Tetragonal ZrPt5Sb from first principles

The starting structure is a guess, made by putting other elements into another crystal's structure, and relaxing or resizing it with learned potentials.

Our DFT code relaxed the cell in r2SCAN, with our DFT code's soft PAW datasets, plane waves to 500 eV, Gaussian smearing of 0.1 eV. A copy was also relaxed with the hybrid HSE06 (our DFT code) and PBEsol (our DFT code).

Computing times, on virtual CPUs of a shared AMD EPYC server
Method | k-points | One run
r2SCAN (our DFT code) | 9×9×5 | 37 s on 1 CPU
PBEsol (our DFT code) | 9×9×5 | 30 s on 1 CPU
r2SCAN+SOC (our DFT code) | 9×9×5 | 74 s on 4 CPUs
mBEEF (VASP) | 9×9×5 | not given
HSE06 (our DFT code) | 7×7×4 | 38 s on 4 CPUs
One run is the wall time to compute the 7-atom cell from scratch, at fixed geometry with those k-points, plus any analysis of its bands, orbitals and charges, which differs between methods.

The resistivity is only the part that phonons cause in a perfect, ordered crystal, by the Boltzmann equation with harmonic phonons and no thermal expansion. In tests, half of 74 compounds measured 1.1 to 2 times r2SCAN's value, or 1.2 to 2.1 times PBEsol's, in part from their defects. A quarter measured more, carbides often several times as much, and a few about a third less than was computed. Spin-orbit coupling is left out, and can matter with Pt: in tests with Ta, W, Re, Ir and Pt, leaving it out put the resistivity 4 to 36% low. The mean over directions is the inverse of the mean conductivity, and is near a polycrystal's value. HSE06 tends to make a metal's bands too wide and its moments too large, so a GGA is often nearer to measurement.

Property | r2SCAN | HSE06 | PBEsol
Formation energy (eV/atom) | −0.773 | −0.888 | −0.713
Volume per atom (Å³) | 17.72 | 17.53 | 17.42
Resistivity from phonons at 300 K (mean over directions), in μΩ cm | 44.0 | n/a | 43.0
Bulk modulus (GPa) | n/a | 198 | 198

It has no band gap in r2SCAN. It has none in HSE06 either. The machine-learned potential PET-MAD-S 1.6 disagrees on the bulk modulus, giving 145 GPa.

At 0 K, r2SCAN finds no imaginary vibration in a supercell of 126 atoms.

{"space_group": "P4/mmm (No. 123)", "abc_angstrom": [4.024, 4.024, 7.662], "angles": [90, 90, 90], "sites": [["Zr", "1a", 0, 0, 0], ["Sb", "1d", 0.5, 0.5, 0.5], ["Pt", "1c", 0.5, 0.5, 0], ["Pt", "4i", 0, 0.5, 0.2604]]}